Relaxed structures from a DFT study of an interstitial O2 molecule in amorphous In-Ga-Zn oxide (In:Ga:Zn = 2:1:2)

They can include metastable forms and reference structures, such as a clean host or a free molecule. Learned potentials proposed many of the starting structures, and made any amorphous part.

A periodic cell (Ga14In28O93Zn28, net moment 2 μB), relaxed in r2SCAN:
163
Lattice="12.712 0 0 0 12.712 0 0 0 12.712" pbc="T T T"
In 6.513 3.436 0.018
Ga 1.805 4.32 0.009
O 2.506 2.58 0.063
O 7.986 7.503 0.325
In 0.469 11.914 0.314
In 8.94 5.656 0.353
O 7.895 1.965 0.553
O 10.226 0.492 0.745
O 9.971 3.593 0.728
O 0.366 5.581 0.703
Zn 11.836 3.86 0.769
Zn 3.638 6.366 0.78
In 1.28 8.837 0.909
O 9.73 9.859 0.94
O 5.182 2.074 1.041
O 7.358 11.75 0.966
Zn 6.173 8.274 1.162
O 5.418 6.479 1.337
Zn 3.761 11.165 1.392
O 2.747 4.788 1.635
O 10.448 6.643 1.577
Ga 10.703 8.476 1.569
Zn 6.443 0.612 1.677
O 0.129 0.661 1.735
O 7.391 4.566 1.728
O 1.839 10.821 1.761
O 4.531 9.456 1.935
Zn 3.754 3.11 1.962
Zn 8.328 10.46 2.143
In 8.719 2.982 2.374
O 1.804 7.467 2.487
O 12.246 9.14 2.496
In 11.04 0.156 2.628
O 12.606 3.487 2.568
O 4.936 12.151 2.665
Ga 0.967 1.964 2.757
In 1.062 5.36 2.805
Ga 6.103 5.591 2.771
O 6.982 9.253 2.78
O 2.731 1.796 2.914
O 9.536 11.569 3.218
O 7.243 1.652 3.294
O 5.094 4.019 3.333
In 3.526 8.366 3.409
Ga 5.719 10.572 3.389
Zn 10.453 6.335 3.558
O 9.847 8.463 3.605
Zn 1.391 10.797 3.618
O 9.974 1.612 3.705
O 9.687 4.444 3.655
Ga 0.315 8.07 3.798
Zn 3.68 0.396 3.888
O 12.375 6.384 3.956
O 4.626 6.716 3.98
O 7.247 6.345 4.1
Zn 7.997 8.242 4.117
O 12.273 11.632 4.109
Ga 5.93 2.596 4.242
In 8.392 0.209 4.532
O 0.248 1.715 4.494
O 2.046 4.572 4.472
O 1.744 9.048 4.55
In 10.692 10.2 4.479
In 11.131 3.157 4.556
Zn 3.836 5.018 4.598
O 4.517 9.823 4.565
O 6.946 11.392 4.585
O 2.286 12.075 4.836
O 4.818 1.425 5.055
Ga 0.637 0.069 5.23
In 8.34 4.971 5.353
O 6.806 3.529 5.539
O 12.021 8.742 5.555
Zn 1.444 3.327 5.655
O 10.075 6.238 5.742
In 5.791 7.114 5.739
O 9.571 11.368 5.855
O 7.313 8.656 5.981
O 9.545 3.432 6.235
O 12.246 3.681 6.22
O 4.53 5.362 6.391
Zn 1.124 8.703 6.43
In 3.847 10.25 6.416
O 7.669 0.645 6.503
In 7.462 10.774 6.538
Zn 5.689 0.653 6.589
Ga 10.957 7.623 6.572
O 4.322 8.184 6.801
O 12.598 12.709 6.878
O 7.289 5.935 7.026
O 1.747 2.193 7.115
Zn 10.586 12.356 7.089
O 5.392 11.451 7.19
In 5.811 3.988 7.317
O 2.012 10.175 7.327
Zn 8.635 2.126 7.399
In 10.723 4.725 7.388
O 9.751 8.697 7.427
O 1.593 7.323 7.649
Zn 8.111 7.629 7.584
In 12.451 2.122 7.809
O 4.842 2.077 7.876
In 3.612 6.556 7.936
O 10.41 1.375 8.028
O 11.521 6.633 8.053
Ga 3.063 1.629 8.243
O 8.265 10.739 8.467
In 0.885 11.677 8.484
O 2.854 12.544 8.493
O 7.354 3.076 8.592
O 6.007 8.299 8.634
In 0.648 5.766 8.747
O 11.032 11.396 8.743
O 2.559 4.928 8.755
Ga 9.922 9.931 8.804
O 12.203 3.963 8.907
O 9.61 4.943 9.136
O 5.437 5.138 9.12
Zn 2.188 9.017 9.051
Zn 4.572 11.703 9.054
O 6.074 9.347 9.254
O 0.152 0.834 9.524
Zn 6.164 1.843 9.51
O 0.496 9.882 9.495
In 7.569 5.103 9.559
O 8.193 7.255 9.62
Zn 10.228 6.91 9.742
O 3.438 7.642 9.76
Zn 7.672 11.926 9.869
O 5.941 0.009 9.952
In 10.803 0.419 9.998
O 2.874 2.272 9.992
O 3.627 10.26 9.985
In 3.911 4.127 10.162
O 10.501 8.916 10.266
Zn 10.904 4.076 10.459
O 0.427 6.66 10.629
O 8.948 0.322 10.949
Zn 2.253 6.858 11.05
Ga 12.133 9.711 11.033
In 1.092 1.932 11.063
O 10.719 2.276 11.065
O 5.306 2.746 11.091
Zn 4.225 8.759 11.183
In 7.851 8.49 11.284
O 7.967 10.534 11.255
Zn 2.712 11.231 11.273
O 10.565 5.826 11.489
O 7.682 4.704 11.593
O 3.11 5.228 11.736
O 11.504 11.439 11.666
O 1.893 0.162 11.829
O 0.247 3.616 11.849
O 5.87 9.056 12.043
O 1.139 10.184 12.008
In 4.01 1.285 12.101
Ga 12.102 6.56 12.171
Zn 6.191 11.013 12.282
Ga 9.523 1.867 12.39
O 4.391 11.915 12.389
In 9.395 11.536 12.459
O 2.896 7.932 12.569
O 12.046 8.371 12.609

A periodic cell (Ga14In28O93Zn28, net moment 2 μB), relaxed in HSE06:
163
Lattice="12.712 0 0 0 12.712 0 0 0 12.712" pbc="T T T"
O 2.53 2.569 0.034
In 6.53 3.424 0.018
Ga 1.805 4.297 0.007
In 8.939 5.656 0.348
O 7.958 7.479 0.308
In 0.479 11.903 0.312
O 7.903 1.966 0.554
O 10.22 0.471 0.738
O 9.966 3.587 0.734
O 0.363 5.568 0.682
Zn 11.835 3.849 0.756
Zn 3.624 6.352 0.791
In 1.282 8.828 0.909
O 9.733 9.858 0.942
O 7.36 11.751 0.947
O 5.199 2.091 1.062
Zn 6.151 8.281 1.166
O 5.391 6.495 1.388
Zn 3.764 11.162 1.416
Ga 10.724 8.477 1.54
O 2.73 4.77 1.627
O 10.418 6.657 1.574
O 0.114 0.624 1.747
Zn 6.449 0.605 1.693
O 7.387 4.563 1.722
O 1.832 10.809 1.745
Zn 3.757 3.116 1.991
O 4.516 9.447 1.956
Zn 8.324 10.467 2.131
In 8.717 2.989 2.369
O 12.62 3.482 2.542
O 1.816 7.458 2.478
O 12.255 9.124 2.479
In 11.015 0.15 2.619
Ga 0.947 1.949 2.743
O 4.941 12.14 2.686
In 1.058 5.35 2.794
Ga 6.112 5.583 2.78
O 6.975 9.27 2.785
O 2.71 1.792 2.891
O 9.518 11.577 3.225
O 7.252 1.665 3.302
O 5.098 4.031 3.352
In 3.523 8.359 3.421
Ga 5.712 10.567 3.42
Zn 10.45 6.34 3.549
O 9.84 8.478 3.628
Zn 1.372 10.796 3.605
O 9.967 1.611 3.693
O 9.678 4.437 3.661
Ga 0.313 8.065 3.786
Zn 3.666 0.411 3.892
O 12.375 6.382 3.926
O 4.619 6.737 4.038
O 7.244 6.341 4.106
Zn 7.984 8.249 4.122
O 12.236 11.625 4.1
Ga 5.942 2.608 4.252
In 8.384 0.205 4.53
O 0.214 1.723 4.478
O 2.048 4.57 4.454
O 1.737 9.042 4.525
In 10.674 10.202 4.482
In 11.097 3.146 4.566
Zn 3.831 5.034 4.626
O 4.498 9.82 4.583
O 6.946 11.387 4.61
O 2.234 12.111 4.779
O 4.829 1.431 5.041
Ga 0.597 0.074 5.2
In 8.339 4.976 5.355
O 6.799 3.552 5.55
O 12.026 8.743 5.543
Zn 1.405 3.326 5.623
O 10.071 6.241 5.748
In 5.807 7.088 5.771
O 9.577 11.372 5.854
O 7.311 8.656 6.003
O 9.54 3.452 6.237
O 12.221 3.671 6.208
O 4.525 5.353 6.427
Zn 1.142 8.724 6.415
O 7.684 0.667 6.48
In 3.937 10.178 6.473
In 7.486 10.768 6.543
Zn 5.702 0.653 6.57
Ga 10.971 7.624 6.559
O 12.608 0.002 6.867
O 4.411 8.163 6.885
O 7.293 5.943 7.021
O 1.739 2.222 7.112
Zn 10.595 12.357 7.096
O 5.413 11.463 7.193
In 5.817 3.991 7.335
O 2.071 10.171 7.319
Zn 8.639 2.138 7.398
In 10.72 4.736 7.381
O 9.779 8.701 7.426
O 1.574 7.261 7.546
Zn 8.147 7.623 7.572
In 12.455 2.139 7.808
O 4.848 2.082 7.866
In 3.563 6.564 7.922
O 10.425 1.389 8.019
O 11.519 6.63 8.039
Ga 3.065 1.656 8.222
O 8.298 10.751 8.453
In 0.915 11.715 8.452
O 2.859 12.574 8.497
O 7.358 3.078 8.598
In 0.644 5.776 8.728
O 2.558 4.962 8.801
Ga 9.946 9.939 8.799
O 11.034 11.417 8.754
O 12.194 3.981 8.884
O 6.049 9.325 8.865
O 9.604 4.955 9.121
Zn 2.214 9.089 9.063
Zn 4.581 11.743 9.058
O 5.465 5.106 9.15
O 5.835 8.19 9.164
O 0.154 0.857 9.515
Zn 6.151 1.855 9.519
O 0.528 9.954 9.485
In 7.582 5.096 9.573
O 8.207 7.268 9.615
Zn 10.243 6.924 9.739
O 3.349 7.661 9.746
Zn 7.691 11.909 9.87
O 5.971 0.013 9.951
In 10.809 0.444 9.982
O 2.877 2.303 9.958
O 3.672 10.282 10.005
In 3.919 4.13 10.172
O 10.562 8.927 10.24
Zn 10.89 4.079 10.438
O 0.411 6.648 10.609
O 8.98 0.288 10.946
In 1.135 1.925 11.044
Ga 12.161 9.735 11.017
O 10.679 2.286 11.052
O 5.3 2.737 11.114
Zn 2.236 6.819 11.051
Zn 4.179 8.745 11.208
O 7.981 10.498 11.246
In 7.82 8.468 11.289
Zn 2.721 11.24 11.282
O 10.561 5.825 11.49
O 7.679 4.703 11.6
O 3.112 5.212 11.743
O 11.525 11.431 11.688
O 1.878 0.158 11.827
O 0.263 3.572 11.856
O 5.855 9.057 12.025
O 1.15 10.168 12.006
In 4.037 1.289 12.149
Ga 12.104 6.555 12.157
Zn 6.193 11.01 12.274
Ga 9.527 1.851 12.398
In 9.415 11.511 12.44
O 4.389 11.935 12.411
O 2.879 7.91 12.567
O 12.058 8.359 12.609

A periodic cell (Ga14In28O93Zn28, charge -1, net moment 1 μB), relaxed in r2SCAN:
163
Lattice="12.712 0 0 0 12.712 0 0 0 12.712" pbc="T T T"
In 6.484 3.372 0.039
Ga 1.748 4.332 0.042
O 12.094 8.315 0.046
O 2.298 2.558 0.167
O 7.826 7.485 0.233
In 8.875 5.678 0.326
In 0.44 11.867 0.359
O 7.863 1.901 0.581
O 10.218 0.39 0.721
O 9.941 3.511 0.742
O 7.356 11.725 0.697
Zn 11.788 3.865 0.788
O 0.347 5.558 0.757
Zn 3.648 6.325 0.81
In 1.343 8.796 0.93
O 9.676 9.784 0.916
O 5.113 2.071 1.06
Zn 6.101 8.352 1.153
O 5.405 6.524 1.399
Zn 3.72 11.139 1.431
Zn 6.461 0.586 1.627
O 10.359 6.608 1.582
Ga 10.694 8.44 1.585
O 7.362 4.538 1.722
O 2.737 4.788 1.673
O 0.091 0.644 1.751
O 1.79 10.783 1.801
Zn 3.738 3.128 2.049
O 4.439 9.42 1.979
Zn 8.245 10.486 2.017
In 8.698 2.968 2.396
O 1.75 7.458 2.531
In 10.987 0.13 2.623
O 12.587 3.471 2.574
O 12.141 9.172 2.636
Ga 0.947 1.941 2.747
O 4.961 12.134 2.656
Ga 6.096 5.561 2.777
O 6.935 9.311 2.755
O 2.713 1.779 2.933
In 1.042 5.334 2.851
O 9.44 11.546 3.148
O 7.215 1.612 3.284
O 5.088 4.003 3.366
In 3.475 8.337 3.481
Ga 5.68 10.569 3.462
Zn 10.398 6.334 3.587
O 9.802 8.396 3.57
O 9.948 1.596 3.703
O 9.665 4.432 3.686
Zn 1.338 10.758 3.661
Zn 3.658 0.376 3.905
Ga 0.25 8.044 3.857
O 12.327 6.353 3.97
Zn 7.954 8.208 4.028
O 7.23 6.293 4.095
O 4.585 6.7 4.051
O 12.21 11.636 4.085
Ga 5.937 2.563 4.266
In 10.669 10.152 4.394
O 0.233 1.718 4.502
O 2.034 4.53 4.506
In 8.369 0.143 4.554
In 11.114 3.131 4.564
O 1.674 9.008 4.609
O 4.441 9.832 4.605
Zn 3.823 4.989 4.652
O 6.847 11.391 4.69
O 2.214 12.095 4.796
O 4.786 1.424 5.076
Ga 0.561 0.051 5.227
In 8.337 4.964 5.4
O 6.787 3.527 5.558
Zn 1.441 3.249 5.67
O 11.932 8.733 5.653
O 10.034 6.265 5.809
In 5.824 7.045 5.769
O 7.341 8.578 5.844
O 9.543 11.304 5.755
O 12.24 3.646 6.224
O 9.55 3.431 6.269
O 7.651 0.75 6.438
O 4.525 5.289 6.44
Zn 1.055 8.701 6.504
In 3.938 10.147 6.531
Zn 5.7 0.603 6.564
In 7.452 10.609 6.569
Ga 10.81 7.692 6.705
O 4.434 8.124 6.907
O 12.542 12.671 6.877
O 7.267 5.883 7.073
O 1.745 2.144 7.162
O 2.052 10.159 7.322
O 5.389 11.476 7.256
Zn 10.314 12.167 7.252
Zn 8.638 2.114 7.421
In 5.797 3.894 7.362
In 10.745 4.73 7.401
O 1.638 7.339 7.721
Zn 7.971 7.598 7.739
O 9.605 8.704 7.658
In 12.395 2.061 7.773
O 10.36 1.297 8.047
O 4.832 1.978 7.981
In 3.666 6.513 7.997
O 11.517 6.622 8.079
O 6.617 9.082 8.232
Ga 3.026 1.573 8.332
O 8.533 11.187 8.254
In 0.858 11.667 8.448
O 2.852 12.5 8.647
O 7.324 2.971 8.661
O 2.555 4.926 8.807
In 0.646 5.775 8.787
O 12.229 3.935 8.902
O 11.108 11.313 8.855
Zn 2.285 8.997 9.055
Ga 9.844 9.934 9.116
Zn 4.632 11.623 9.102
O 9.636 4.843 9.168
O 5.438 5.069 9.153
O 0.129 0.839 9.495
O 6.34 9.444 9.468
O 0.662 9.924 9.544
Zn 6.13 1.721 9.607
In 7.591 5.002 9.583
O 8.191 7.099 9.711
Zn 10.232 6.859 9.793
O 3.544 7.614 9.81
Zn 7.729 11.874 9.826
In 10.802 0.382 10
O 3.647 10.246 10.045
O 2.805 2.261 10.08
In 3.896 4.089 10.187
O 10.822 8.73 10.225
O 5.981 12.554 10.219
Zn 10.956 4.022 10.487
O 0.483 6.644 10.694
O 8.646 10.258 10.72
O 8.94 0.286 10.983
Ga 12.244 9.669 11.017
In 0.94 1.957 11.071
O 10.758 2.204 11.112
O 5.253 2.676 11.126
Zn 2.32 6.844 11.067
In 7.642 8.481 11.187
Zn 4.304 8.791 11.195
Zn 2.592 11.282 11.173
O 10.575 5.776 11.537
O 7.672 4.61 11.618
O 11.55 11.366 11.686
O 1.739 0.173 11.805
O 0.175 3.696 11.811
O 3.112 5.174 11.783
O 1.163 10.133 12.047
O 5.893 9.354 12.092
Zn 5.978 11.343 12.084
In 3.823 1.343 12.167
Ga 12.104 6.545 12.199
Ga 9.509 1.786 12.413
In 9.457 11.417 12.371
O 4.173 11.998 12.441
O 2.969 7.907 12.589

A periodic cell (Ga14In28O93Zn28, charge -1, net moment 1 μB), relaxed in HSE06:
163
Lattice="12.712 0 0 0 12.712 0 0 0 12.712" pbc="T T T"
Ga 1.751 4.308 0.031
O 2.341 2.546 0.11
In 6.505 3.354 0.056
O 7.791 7.475 0.229
O 12.107 8.219 0.237
In 8.864 5.696 0.344
In 0.434 11.869 0.343
O 7.869 1.889 0.59
O 10.211 0.363 0.728
O 0.345 5.498 0.744
O 7.357 11.718 0.695
O 9.948 3.468 0.762
Zn 11.795 3.821 0.773
Zn 3.647 6.31 0.798
In 1.357 8.775 0.87
O 9.7 9.788 0.927
O 5.131 2.08 1.083
Zn 6.065 8.347 1.159
O 5.388 6.512 1.433
Zn 3.715 11.116 1.44
Zn 6.482 0.581 1.644
O 10.274 6.606 1.632
Ga 10.701 8.426 1.611
O 7.361 4.521 1.732
O 2.727 4.774 1.661
O 1.754 10.749 1.743
O 0.081 0.605 1.766
O 4.389 9.381 1.96
Zn 8.254 10.477 2.015
Zn 3.741 3.134 2.073
In 8.704 2.965 2.402
O 1.726 7.47 2.509
In 10.965 0.117 2.624
O 12.602 3.458 2.556
Ga 0.928 1.925 2.744
O 12.061 9.221 2.749
O 6.91 9.331 2.748
O 4.956 12.115 2.655
In 1.03 5.323 2.832
Ga 6.099 5.537 2.783
O 2.694 1.774 2.905
O 9.423 11.548 3.167
O 7.23 1.619 3.299
O 5.088 4 3.392
In 3.455 8.334 3.479
Ga 5.686 10.582 3.481
Zn 10.383 6.335 3.614
O 9.759 8.388 3.615
Zn 1.274 10.751 3.612
O 9.95 1.587 3.708
O 9.651 4.412 3.713
Ga 0.251 8.037 3.834
Zn 3.643 0.383 3.896
O 12.323 6.354 3.943
Zn 7.912 8.209 4.027
O 7.208 6.279 4.107
O 4.554 6.717 4.085
O 12.17 11.657 4.087
Ga 5.948 2.561 4.282
In 10.666 10.131 4.393
O 0.217 1.736 4.5
O 2.025 4.547 4.493
In 8.38 0.133 4.565
In 11.075 3.115 4.595
O 1.659 9.007 4.584
O 4.429 9.836 4.584
Zn 3.814 5 4.675
O 6.852 11.396 4.707
O 2.164 12.106 4.716
O 4.803 1.4 5.061
Ga 0.533 0.059 5.191
In 8.333 4.964 5.409
Zn 1.396 3.259 5.636
O 6.783 3.537 5.57
O 11.924 8.733 5.692
O 10.031 6.256 5.844
In 5.817 7.027 5.773
O 7.306 8.579 5.849
O 9.554 11.281 5.767
O 12.211 3.638 6.228
O 9.544 3.447 6.291
O 7.679 0.765 6.427
Zn 5.731 0.59 6.546
O 4.514 5.283 6.474
Zn 1.062 8.734 6.486
In 4.018 10.113 6.524
In 7.477 10.586 6.555
Ga 10.807 7.692 6.727
O 4.437 8.103 6.902
O 12.568 12.686 6.864
O 7.251 5.883 7.058
O 1.745 2.184 7.153
O 2.128 10.175 7.268
O 5.425 11.457 7.25
Zn 10.32 12.143 7.274
Zn 8.655 2.115 7.438
In 5.835 3.929 7.382
In 10.738 4.739 7.417
O 1.614 7.354 7.715
O 9.589 8.672 7.697
In 12.402 2.08 7.779
Zn 7.959 7.57 7.768
O 10.386 1.287 8.045
O 4.872 2.016 7.954
In 3.62 6.528 7.973
O 11.51 6.623 8.102
Ga 3.069 1.643 8.28
O 6.603 9.047 8.257
O 8.498 11.157 8.252
In 1.005 11.763 8.342
O 2.934 12.564 8.569
O 7.347 2.978 8.681
In 0.635 5.797 8.802
O 12.231 3.956 8.889
O 2.552 4.978 8.86
O 11.053 11.305 8.903
Zn 2.312 9.041 9.009
Ga 9.803 9.927 9.126
Zn 4.66 11.644 9.093
O 9.64 4.843 9.181
O 5.479 5.044 9.193
O 0.155 0.856 9.475
O 6.325 9.387 9.471
O 0.73 10.077 9.45
Zn 6.125 1.742 9.612
In 7.617 4.98 9.635
O 8.204 7.084 9.746
Zn 10.25 6.875 9.82
O 3.529 7.642 9.776
Zn 7.752 11.883 9.833
In 10.827 0.393 10.007
O 2.839 2.291 10.027
O 3.651 10.283 10.038
In 3.918 4.1 10.197
O 10.883 8.774 10.227
O 6 12.563 10.213
Zn 10.966 4.02 10.491
O 0.487 6.644 10.711
O 8.638 10.225 10.73
Ga 12.25 9.864 10.831
O 8.961 0.256 10.987
In 1.016 1.948 11.032
Zn 2.341 6.818 11.033
O 10.714 2.206 11.1
O 5.259 2.671 11.152
In 7.62 8.468 11.199
Zn 4.291 8.802 11.172
Zn 2.569 11.268 11.176
O 10.582 5.786 11.559
O 7.678 4.607 11.657
O 11.552 11.454 11.653
O 1.733 0.158 11.798
O 0.193 3.638 11.799
O 3.116 5.164 11.784
O 1.08 10.109 11.992
O 5.878 9.344 12.084
Zn 5.975 11.329 12.095
In 3.874 1.336 12.205
Ga 12.119 6.541 12.219
Ga 9.515 1.767 12.428
In 9.46 11.4 12.366
O 4.171 12 12.451
O 2.971 7.894 12.557

A periodic cell (Ga14In28O93Zn28, charge -2), relaxed in r2SCAN:
163
Lattice="12.712 0 0 0 12.712 0 0 0 12.712" pbc="T T T"
In 6.475 3.37 0.043
Ga 1.765 4.345 0.021
O 12.04 8.308 0.029
O 2.336 2.559 0.127
O 2.79 7.828 0.062
O 7.849 7.496 0.208
In 8.876 5.677 0.318
In 0.482 11.88 0.369
O 7.856 1.901 0.588
O 9.941 3.515 0.743
O 7.367 11.725 0.706
O 10.208 0.417 0.752
Zn 11.789 3.869 0.777
O 0.337 5.555 0.759
Zn 3.62 6.338 0.888
O 9.7 9.805 0.941
O 5.112 2.034 1.048
In 1.247 8.777 1.041
Zn 6.041 8.338 1.101
O 5.426 6.476 1.343
Zn 3.732 11.074 1.455
Zn 6.463 0.576 1.636
O 10.326 6.598 1.606
Ga 10.681 8.424 1.588
O 7.365 4.521 1.717
O 2.722 4.753 1.674
O 0.087 0.642 1.758
O 1.797 10.791 1.84
Zn 3.732 3.098 2.017
O 4.435 9.363 2.007
Zn 8.246 10.476 2.022
In 8.699 2.954 2.396
In 10.984 0.125 2.642
O 12.582 3.467 2.571
O 12.194 9.099 2.596
O 1.742 7.407 2.662
O 6.924 9.309 2.73
O 4.977 12.11 2.661
Ga 0.938 1.94 2.761
Ga 6.099 5.559 2.762
O 2.704 1.767 2.925
In 1.027 5.326 2.854
O 9.429 11.544 3.166
O 7.216 1.594 3.29
O 5.09 3.985 3.338
In 3.467 8.329 3.546
Ga 5.695 10.557 3.5
Zn 10.388 6.316 3.593
O 9.82 8.416 3.561
O 9.94 1.587 3.717
O 9.659 4.417 3.69
Zn 1.353 10.761 3.696
Zn 3.66 0.362 3.894
Ga 0.242 8.011 3.906
O 12.3 6.319 4.001
O 4.628 6.681 4.009
Zn 7.957 8.191 3.977
O 7.256 6.276 4.066
O 12.199 11.618 4.097
Ga 5.939 2.559 4.258
In 10.642 10.16 4.436
O 0.202 1.715 4.499
O 2.041 4.556 4.512
In 8.353 0.111 4.588
In 11.101 3.123 4.572
Zn 3.844 4.978 4.617
O 1.645 9.028 4.644
O 4.376 9.906 4.604
O 6.846 11.354 4.755
O 2.201 12.126 4.804
O 4.784 1.419 5.061
Ga 0.546 0.059 5.237
In 8.333 4.969 5.402
O 6.777 3.541 5.543
Zn 1.43 3.309 5.688
O 11.908 8.723 5.659
O 10.028 6.264 5.814
In 5.834 7.039 5.766
O 7.323 8.553 5.769
O 9.532 11.306 5.784
O 12.228 3.654 6.227
O 9.546 3.437 6.272
O 7.646 0.794 6.439
O 4.525 5.275 6.417
Zn 5.705 0.602 6.547
Zn 1.032 8.723 6.519
In 3.933 10.146 6.567
Ga 10.781 7.69 6.724
O 4.273 8.073 6.725
In 7.413 10.523 6.665
O 12.543 12.698 6.89
O 7.264 5.887 7.076
O 1.73 2.193 7.153
O 2.023 10.177 7.326
O 5.369 11.501 7.256
Zn 10.261 12.188 7.286
Zn 8.639 2.13 7.434
In 5.809 3.91 7.362
In 10.743 4.732 7.407
O 1.586 7.356 7.747
O 9.591 8.728 7.656
In 12.393 2.067 7.781
Zn 7.915 7.636 7.798
In 3.607 6.506 7.924
O 4.84 2.004 7.965
O 10.356 1.317 8.065
O 11.504 6.621 8.095
O 6.565 9.039 8.125
Ga 3.029 1.631 8.297
O 8.557 11.231 8.28
In 0.864 11.694 8.47
O 2.836 12.56 8.554
O 7.327 2.981 8.665
O 2.552 4.912 8.761
In 0.646 5.774 8.829
O 12.235 3.941 8.908
O 11.134 11.332 8.855
Zn 2.229 8.995 9.049
Ga 9.87 9.954 9.115
Zn 4.589 11.745 9.075
O 9.637 4.803 9.171
O 5.449 5.072 9.155
O 0.124 0.855 9.511
O 6.436 9.44 9.526
Zn 6.142 1.737 9.607
In 7.599 5.001 9.591
O 0.674 9.971 9.601
O 8.236 7.074 9.726
O 3.57 7.627 9.736
Zn 10.25 6.858 9.798
O 3.616 10.305 9.916
Zn 7.684 11.797 9.87
In 10.793 0.386 10.014
O 2.814 2.279 10.054
In 3.894 4.113 10.184
O 10.854 8.733 10.2
O 5.964 12.584 10.218
Zn 10.957 4.011 10.489
Zn 4.793 8.887 10.515
O 0.565 6.676 10.704
O 8.747 10.29 10.753
O 8.93 0.302 11.002
In 0.977 1.943 11.079
O 10.761 2.205 11.127
O 5.25 2.681 11.125
Zn 2.42 6.976 11.128
Ga 12.241 9.674 11.056
In 7.716 8.52 11.166
Zn 2.628 11.133 11.265
O 10.611 5.773 11.527
O 7.687 4.588 11.62
O 11.57 11.39 11.709
O 1.79 0.138 11.779
O 0.194 3.685 11.811
O 3.111 5.199 11.761
In 3.841 1.3 12.141
O 5.901 9.338 12.053
O 1.149 10.108 12.113
Zn 5.978 11.297 12.134
Ga 12.15 6.548 12.169
Ga 9.495 1.79 12.41
In 9.48 11.445 12.399
O 4.176 11.944 12.458

A periodic cell (Ga14In28O93Zn28, charge -2), relaxed in HSE06:
163
Lattice="12.712 0 0 0 12.712 0 0 0 12.712" pbc="T T T"
Ga 1.767 4.326 0.016
O 2.37 2.551 0.093
In 6.494 3.353 0.052
O 2.773 7.808 0.057
O 12.046 8.278 0.073
O 7.831 7.484 0.189
In 8.872 5.689 0.32
In 0.49 11.875 0.363
O 7.865 1.895 0.595
O 10.209 0.395 0.75
O 0.335 5.526 0.745
O 7.369 11.728 0.702
O 9.947 3.489 0.76
Zn 11.797 3.842 0.77
Zn 3.617 6.324 0.88
O 9.708 9.807 0.941
In 1.244 8.765 1.025
O 5.129 2.048 1.07
Zn 6.023 8.336 1.101
O 5.41 6.476 1.38
Zn 3.731 11.064 1.469
O 10.288 6.607 1.616
Ga 10.69 8.424 1.587
Zn 6.477 0.574 1.655
O 7.364 4.511 1.719
O 2.713 4.739 1.664
O 0.081 0.603 1.775
O 1.784 10.773 1.815
Zn 3.736 3.103 2.046
O 4.414 9.345 2.003
Zn 8.25 10.482 2.011
In 8.701 2.956 2.398
In 10.967 0.118 2.639
O 12.603 3.457 2.555
O 12.184 9.109 2.614
O 1.736 7.406 2.652
O 6.915 9.328 2.727
O 4.977 12.095 2.671
Ga 0.923 1.922 2.759
In 1.027 5.316 2.843
Ga 6.106 5.545 2.769
O 2.689 1.758 2.906
O 9.421 11.548 3.175
O 7.229 1.605 3.304
O 5.093 3.989 3.363
In 3.46 8.326 3.537
Ga 5.7 10.559 3.517
Zn 10.387 6.311 3.593
O 9.81 8.426 3.571
O 9.942 1.58 3.714
O 9.649 4.405 3.704
Zn 1.313 10.755 3.671
Zn 3.65 0.368 3.894
Ga 0.242 8.005 3.889
O 12.302 6.317 3.977
O 4.612 6.7 4.049
Zn 7.941 8.196 3.971
O 7.248 6.274 4.067
O 12.173 11.618 4.101
Ga 5.952 2.563 4.275
In 10.635 10.155 4.436
O 0.189 1.718 4.497
O 2.042 4.559 4.501
In 8.357 0.097 4.596
In 11.06 3.107 4.596
Zn 3.841 4.994 4.647
O 1.639 9.021 4.626
O 4.374 9.893 4.598
O 6.847 11.355 4.774
O 2.169 12.128 4.763
O 4.799 1.408 5.049
Ga 0.526 0.057 5.223
In 8.324 4.981 5.407
O 6.769 3.558 5.559
Zn 1.385 3.303 5.651
O 11.9 8.719 5.663
O 10.024 6.26 5.826
In 5.827 7.05 5.778
O 7.306 8.56 5.764
O 9.537 11.298 5.781
O 12.199 3.638 6.223
O 9.534 3.458 6.279
O 7.663 0.807 6.425
Zn 5.723 0.592 6.533
O 4.518 5.289 6.453
Zn 1.028 8.743 6.504
In 3.946 10.137 6.552
Ga 10.781 7.687 6.728
In 7.408 10.501 6.667
O 4.287 8.085 6.754
O 12.571 0.001 6.892
O 7.249 5.901 7.058
O 1.726 2.231 7.151
O 5.367 11.487 7.242
O 2.043 10.191 7.303
Zn 10.229 12.179 7.304
Zn 8.642 2.142 7.438
In 5.825 3.94 7.379
In 10.738 4.737 7.41
O 1.566 7.364 7.736
O 9.596 8.706 7.682
In 12.4 2.076 7.785
Zn 7.918 7.618 7.82
O 4.854 2.028 7.946
In 3.57 6.532 7.915
O 10.369 1.322 8.058
O 11.504 6.613 8.093
O 6.582 9.026 8.143
Ga 3.043 1.667 8.266
O 8.542 11.213 8.267
In 0.913 11.739 8.439
O 2.856 12.597 8.524
O 7.334 2.989 8.674
O 2.556 4.954 8.794
In 0.641 5.784 8.831
O 12.233 3.956 8.892
O 11.104 11.346 8.876
Zn 2.233 9.027 9.029
Ga 9.868 9.952 9.122
Zn 4.597 11.765 9.061
O 9.635 4.804 9.165
O 5.482 5.046 9.194
O 0.13 0.872 9.51
O 6.442 9.404 9.514
Zn 6.123 1.754 9.606
In 7.616 4.982 9.628
O 0.7 10.048 9.58
O 8.242 7.058 9.747
O 3.545 7.647 9.725
Zn 10.26 6.868 9.806
O 3.621 10.332 9.909
Zn 7.707 11.805 9.87
In 10.8 0.408 10.007
O 2.831 2.306 10.017
In 3.904 4.12 10.19
O 10.895 8.75 10.198
O 5.981 12.587 10.198
Zn 10.956 4.01 10.48
Zn 4.786 8.9 10.49
O 0.56 6.665 10.703
O 8.748 10.263 10.751
O 8.954 0.271 11.002
Ga 12.259 9.729 11.013
In 1.036 1.935 11.057
O 10.718 2.212 11.114
O 5.248 2.674 11.149
Zn 2.421 6.957 11.119
In 7.7 8.512 11.163
Zn 2.626 11.133 11.267
O 10.614 5.773 11.534
O 7.696 4.58 11.645
O 11.583 11.401 11.719
O 1.791 0.132 11.784
O 0.209 3.636 11.814
O 3.111 5.187 11.761
O 5.895 9.327 12.041
O 1.136 10.094 12.099
Zn 5.976 11.283 12.146
In 3.878 1.299 12.183
Ga 12.156 6.543 12.172
Ga 9.503 1.776 12.426
In 9.499 11.427 12.386
O 4.181 11.953 12.47
